Relaxed structures: P63/mmc Mg(10-10) on Cmcm VB(010)

6 cells of Mg(10-10) on 11 of VB(010), with [1-210] along [301]; the film is strained by +1.6% and −1.8% in the plane and −0.1% along its normal. The learned potential PET-MAD placed the film on the substrate, for up to three pairs of terminations. DFT then relaxed up to 6 Å on each side of the interface, with the rest of the substrate held and the rest of the film rigid, and the same atoms of each slab alone.

The interface (B66Mg60V66), relaxed in r2SCAN+rVV10:
192
Lattice="2.9552 9.0924 0 -8.8656 6.0616 0 0 0 38.4" pbc="T T F"
V -3.695 3.031 7.381
V -0.74 3.031 7.381
V -6.65 6.062 7.381
V -3.695 6.062 7.381
V -0.74 6.062 7.381
V -6.65 9.092 7.381
V -3.695 9.092 7.381
V -0.74 9.092 7.381
V 2.216 9.092 7.381
V -6.65 12.123 7.381
V -3.695 12.123 7.381
B -5.172 4.543 7.948
B -2.217 4.543 7.948
B 0.739 4.543 7.948
B -8.127 7.574 7.948
B -5.172 7.574 7.948
B -2.217 7.574 7.948
B 0.739 7.574 7.948
B -5.172 10.605 7.948
B -2.217 10.605 7.948
B 0.739 10.605 7.948
B -5.172 13.635 7.948
B -0.74 1.516 8.954
B -6.65 4.546 8.954
B -3.695 4.546 8.954
B -0.74 4.546 8.954
B -6.65 7.577 8.954
B -3.695 7.577 8.954
B -0.739 7.577 8.954
B 2.216 7.577 8.954
B -6.65 10.608 8.954
B -3.695 10.608 8.954
B -0.74 10.608 8.954
V -2.216 3.031 9.635
V 0.739 3.031 9.635
V -8.126 6.062 9.635
V -5.171 6.062 9.635
V -2.216 6.062 9.635
V 0.739 6.062 9.635
V -5.171 9.092 9.635
V -2.216 9.092 9.635
V 0.739 9.092 9.635
V -5.171 12.123 9.635
V -2.216 12.123 9.635
V -0.739 1.516 11.273
V -6.649 4.547 11.273
V -3.694 4.547 11.273
V -0.739 4.547 11.273
V -6.649 7.577 11.273
V -3.694 7.577 11.273
V -0.739 7.577 11.273
V 2.216 7.577 11.273
V -6.649 10.608 11.273
V -3.694 10.608 11.273
V -0.739 10.608 11.273
B -2.216 3.031 11.94
B 0.739 3.031 11.94
B -8.127 6.062 11.94
B -5.172 6.062 11.94
B -2.216 6.062 11.94
B 0.739 6.062 11.94
B -5.172 9.092 11.94
B -2.216 9.092 11.94
B 0.739 9.092 11.94
B -5.172 12.123 11.94
B -2.216 12.123 11.94
B -3.694 3.031 12.946
B -0.739 3.031 12.946
B -6.649 6.062 12.946
B -3.694 6.062 12.946
B -0.739 6.062 12.946
B -6.649 9.092 12.946
B -3.694 9.092 12.946
B -0.739 9.092 12.946
B 2.216 9.092 12.946
B -6.649 12.123 12.946
B -3.694 12.123 12.946
V -5.171 4.546 13.615
V -2.217 4.546 13.616
V 0.739 4.546 13.614
V -8.127 7.577 13.614
V -5.17 7.579 13.617
V -2.217 7.577 13.621
V 0.737 7.577 13.616
V -5.17 10.608 13.616
V -2.217 10.607 13.621
V 0.736 10.606 13.617
V -5.172 13.639 13.613
V -3.698 3.024 15.274
V -0.741 3.029 15.269
V -6.649 6.064 15.269
V -3.691 6.066 15.274
V -0.743 6.062 15.277
V -6.648 9.096 15.268
V -3.692 9.093 15.281
V -0.743 9.088 15.282
V 2.213 9.091 15.264
V -6.649 12.123 15.262
V -3.691 12.122 15.274
B 0.738 4.547 15.947
B -5.171 4.551 15.949
B -8.128 7.578 15.946
B -5.171 13.641 15.947
B -2.218 4.538 15.956
B -5.17 7.585 15.964
B -2.218 7.58 15.984
B 0.736 7.573 15.957
B -5.17 10.614 15.96
B -2.218 10.599 15.981
B 0.735 10.598 15.962
B -0.744 1.515 16.94
B -6.651 4.549 16.942
B -3.694 4.545 16.945
B -0.741 4.544 16.946
B -6.648 7.58 16.944
B 2.216 7.579 16.931
B -6.647 10.606 16.936
B -3.695 7.581 16.961
B -0.741 7.573 16.962
B -3.694 10.615 16.96
B -0.741 10.594 16.959
V -2.226 3.021 17.589
V 0.74 3.031 17.563
V -2.226 6.04 17.595
V -8.142 6.068 17.569
V -5.168 6.058 17.578
V 0.763 6.051 17.579
V -5.166 9.11 17.596
V 0.751 9.075 17.592
V -5.192 12.142 17.584
V -2.205 12.142 17.582
V -2.232 9.088 17.672
Mg -6.619 4.688 19.438
Mg -0.661 7.412 19.439
Mg -0.697 1.453 19.53
Mg -0.714 4.42 19.458
Mg -3.843 7.426 19.49
Mg -6.727 7.67 19.458
Mg -0.664 10.663 19.468
Mg -3.755 10.809 19.46
Mg -3.682 4.514 19.6
Mg 2.273 7.567 19.624
Mg -6.697 10.641 19.561
Mg -2.297 9.034 20.953
Mg -2.094 2.521 22.029
Mg -1.21 5.616 22.087
Mg -5.84 6.714 22.096
Mg 0.229 8.528 22.133
Mg -5.002 9.752 22.075
Mg -4.046 12.792 22.163
Mg 0.884 3.116 22.529
Mg 1.887 6.067 22.822
Mg -8.805 6.179 22.77
Mg -4.023 4.591 22.993
Mg -1.983 10.766 23.106
Mg -3.114 7.584 23.191
Mg -1.551 3.862 24.825
Mg -6.477 5.377 24.825
Mg -0.566 6.893 24.825
Mg -5.492 8.408 24.825
Mg 0.419 9.924 24.825
Mg -4.506 11.439 24.825
Mg 0.419 1.589 25.731
Mg -4.506 3.104 25.731
Mg 1.404 4.62 25.731
Mg -3.521 6.135 25.731
Mg 2.389 7.65 25.731
Mg -2.536 9.166 25.731
Mg -2.041 2.346 27.587
Mg -1.056 5.377 27.587
Mg -5.982 6.892 27.587
Mg -0.071 8.407 27.587
Mg -4.997 9.923 27.587
Mg -4.012 12.954 27.587
Mg -0.071 0.071 28.43
Mg 0.914 3.102 28.43
Mg -4.012 4.618 28.43
Mg 1.899 6.133 28.43
Mg -3.026 7.648 28.43
Mg -2.041 10.679 28.43
Mg -1.548 3.856 30.355
Mg -6.473 5.372 30.355
Mg -0.563 6.887 30.355
Mg -5.488 8.402 30.355
Mg 0.423 9.918 30.355
Mg -4.503 11.433 30.355
Mg 0.423 1.583 31.118
Mg -4.502 3.098 31.118
Mg 1.409 4.614 31.118
Mg -3.517 6.129 31.118
Mg 2.394 7.644 31.118
Mg -2.532 9.16 31.118

The strained slab of P63/mmc Mg(10-10) alone (Mg60), relaxed in r2SCAN+rVV10:
60
Lattice="2.9552 9.0924 0 -8.8656 6.0616 0 0 0 25.6" pbc="T T F"
Mg -1.565 3.857 6.969
Mg -6.494 5.372 6.963
Mg -0.579 6.886 6.965
Mg -5.502 8.402 6.969
Mg 0.404 9.92 6.966
Mg -4.524 11.435 6.967
Mg 0.404 1.583 7.721
Mg -4.523 3.1 7.72
Mg 1.389 4.613 7.722
Mg -3.539 6.126 7.718
Mg 2.372 7.646 7.721
Mg -2.55 9.162 7.729
Mg -1.077 5.375 9.65
Mg -6.003 6.89 9.65
Mg -2.062 2.344 9.651
Mg -0.094 8.405 9.651
Mg -5.018 9.924 9.652
Mg -4.032 12.953 9.652
Mg -0.094 0.072 10.487
Mg 0.892 3.102 10.487
Mg -4.033 4.619 10.486
Mg 1.876 6.134 10.487
Mg -3.05 7.649 10.487
Mg -2.064 10.681 10.488
Mg -1.574 3.86 12.343
Mg -6.5 5.376 12.343
Mg -0.589 6.891 12.343
Mg -5.515 8.406 12.343
Mg 0.396 9.922 12.343
Mg -4.529 11.437 12.343
Mg 0.396 1.587 13.25
Mg -4.529 3.103 13.25
Mg 1.381 4.618 13.25
Mg -3.544 6.133 13.25
Mg 2.366 7.649 13.25
Mg -2.559 9.164 13.25
Mg -2.064 2.344 15.105
Mg -1.079 5.375 15.105
Mg -6.005 6.89 15.105
Mg -0.094 8.406 15.105
Mg -5.02 9.921 15.105
Mg -4.035 12.952 15.105
Mg -0.094 0.07 15.949
Mg 0.891 3.101 15.949
Mg -4.035 4.616 15.949
Mg 1.876 6.131 15.949
Mg -3.05 7.647 15.949
Mg -2.064 10.678 15.949
Mg -1.571 3.855 17.873
Mg -6.496 5.37 17.873
Mg -0.586 6.885 17.873
Mg -5.511 8.401 17.873
Mg 0.4 9.916 17.873
Mg -4.526 11.432 17.873
Mg 0.401 1.581 18.637
Mg -4.525 3.096 18.637
Mg 1.385 4.612 18.637
Mg -3.54 6.127 18.637
Mg 2.371 7.643 18.637
Mg -2.555 9.158 18.637

The interface (B66Mg60V66), relaxed in r2SCAN+rVV10:
192
Lattice="2.9552 9.0924 0 -8.8656 6.0616 0 0 0 38.4" pbc="T T F"
B -3.691 3.029 7.293
B -0.735 3.029 7.293
B -6.646 6.059 7.293
B -3.691 6.059 7.293
B -0.736 6.059 7.293
B -6.646 9.09 7.293
B -3.691 9.09 7.293
B -0.735 9.09 7.293
B 2.22 9.09 7.293
B -6.646 12.121 7.293
B -3.691 12.121 7.293
V -2.214 1.515 7.643
V -5.17 4.546 7.643
V -2.214 4.546 7.643
V 0.741 4.546 7.643
V -8.125 7.577 7.643
V -5.17 7.577 7.643
V -2.214 7.577 7.643
V 0.741 7.577 7.643
V -5.17 10.608 7.643
V -2.214 10.608 7.643
V -5.17 13.639 7.643
V -3.693 3.03 9.4
V -0.738 3.03 9.4
V -6.649 6.061 9.4
V -3.693 6.06 9.4
V -0.738 6.06 9.4
V -6.649 9.091 9.4
V -3.693 9.091 9.4
V -0.738 9.091 9.4
V 2.217 9.091 9.4
V -6.649 12.122 9.4
V -3.693 12.122 9.4
B -5.171 4.545 10.022
B -2.216 4.545 10.022
B 0.739 4.545 10.022
B -8.127 7.575 10.022
B -5.171 7.575 10.022
B -2.216 7.575 10.022
B 0.739 7.575 10.022
B -5.171 10.606 10.022
B -2.216 10.606 10.022
B 0.739 10.606 10.022
B -5.171 13.637 10.022
B -0.739 1.515 11.052
B -6.649 4.546 11.052
B -3.694 4.546 11.052
B -0.739 4.546 11.052
B -6.649 7.577 11.052
B -3.694 7.577 11.052
B -0.739 7.577 11.052
B 2.216 7.577 11.052
B -6.649 10.607 11.052
B -3.694 10.607 11.052
B -0.739 10.607 11.052
V -2.216 3.031 11.725
V 0.739 3.031 11.725
V -8.127 6.062 11.725
V -5.171 6.062 11.725
V -2.216 6.062 11.725
V 0.739 6.062 11.725
V -5.171 9.092 11.725
V -2.216 9.092 11.725
V 0.739 9.092 11.725
V -5.171 12.123 11.725
V -2.216 12.123 11.725
V -0.739 7.579 13.342
V 2.221 7.583 13.347
V -6.65 10.6 13.344
V -3.694 10.613 13.347
V -0.738 1.518 13.361
V -3.696 4.544 13.363
V -0.743 4.538 13.353
V -6.647 4.551 13.36
V -6.65 7.569 13.358
V -3.694 7.569 13.35
V -0.737 10.619 13.354
B 0.739 3.015 14.031
B -8.124 6.07 14.048
B -5.174 6.06 14.047
B -2.217 6.053 14.031
B 0.739 6.057 14.001
B -5.178 9.084 14.018
B -2.211 9.1 14.011
B 0.74 9.109 14.019
B -5.172 12.126 14.022
B -2.212 12.126 14.04
B -2.22 3.029 14.051
B -3.695 9.091 15.006
B -3.694 3.033 15.097
B -0.74 3.024 15.081
B -6.649 6.063 15.096
B -3.695 6.057 15.072
B -0.741 6.057 15.06
B -6.649 9.082 15.07
B -0.74 9.102 15.054
B 2.218 9.102 15.076
B -6.647 12.122 15.054
B -3.693 12.126 15.052
V 0.736 7.577 15.628
V -5.175 4.545 15.736
V -2.214 4.547 15.731
V 0.744 4.546 15.652
V -5.163 7.578 15.731
V -2.218 7.585 15.681
V -5.166 10.6 15.689
V -2.226 10.607 15.72
V 0.732 10.602 15.733
V -5.175 13.635 15.705
V -8.125 7.582 15.75
V -3.686 9.087 17.213
V -3.729 12.126 17.325
V -0.746 3.043 17.417
V -3.66 6.059 17.386
V -0.73 6.082 17.406
V -6.633 9.132 17.413
V -0.744 9.058 17.367
V 2.22 9.069 17.422
V -6.657 12.118 17.387
V -3.715 3 17.497
V -6.649 6.081 17.48
B 0.754 4.563 17.729
B 0.737 7.568 17.68
B -5.184 4.54 17.927
B -2.2 4.557 17.946
B -2.236 7.603 17.867
B -5.133 10.594 17.894
B 0.701 10.568 17.937
B -5.178 13.62 17.89
B -8.117 7.605 17.983
B -5.122 7.618 17.976
B -2.281 10.562 17.965
Mg -3.896 9.095 19.778
Mg -2.724 12.166 19.836
Mg -0.86 1.516 19.853
Mg 0.105 4.536 19.852
Mg -4.903 6.016 19.852
Mg 1.048 7.576 19.851
Mg -1.921 6.819 20.137
Mg -6.798 8.182 20.123
Mg -0.875 9.993 20.082
Mg -5.769 11.341 20.147
Mg -2.799 3.835 20.204
Mg -4.872 14.36 20.169
Mg -4.327 7.574 22.333
Mg 1.573 9.091 22.346
Mg -3.364 10.61 22.319
Mg -0.404 3.031 22.354
Mg -5.332 4.546 22.384
Mg 0.584 6.059 22.351
Mg -2.378 5.311 23.045
Mg -7.289 6.817 23.025
Mg -1.391 8.347 22.986
Mg -6.303 9.835 22.991
Mg -0.414 11.365 23.018
Mg -5.32 12.873 23.039
Mg -0.894 1.515 24.963
Mg 0.091 4.545 24.963
Mg -4.834 6.061 24.963
Mg 1.076 7.576 24.963
Mg -3.849 9.092 24.963
Mg -2.864 12.123 24.963
Mg -2.864 3.788 25.869
Mg -1.879 6.819 25.869
Mg -6.804 8.334 25.869
Mg -0.894 9.849 25.869
Mg -5.819 11.365 25.869
Mg -4.834 14.396 25.869
Mg -0.399 3.029 27.725
Mg -5.324 4.545 27.725
Mg 0.586 6.06 27.725
Mg -4.339 7.575 27.725
Mg 1.571 9.091 27.725
Mg -3.354 10.606 27.725
Mg -2.369 5.301 28.568
Mg -7.295 6.817 28.568
Mg -1.384 8.332 28.568
Mg -6.31 9.847 28.568
Mg -0.399 11.363 28.568
Mg -5.324 12.878 28.568
Mg -0.89 1.509 30.493
Mg 0.095 4.54 30.493
Mg -4.831 6.055 30.493
Mg 1.08 7.571 30.493
Mg -3.846 9.086 30.493
Mg -2.861 12.117 30.493
Mg -2.86 3.782 31.256
Mg -1.875 6.813 31.256
Mg -6.8 8.328 31.256
Mg -0.889 9.843 31.256
Mg -5.815 11.359 31.256
Mg -4.83 14.39 31.256
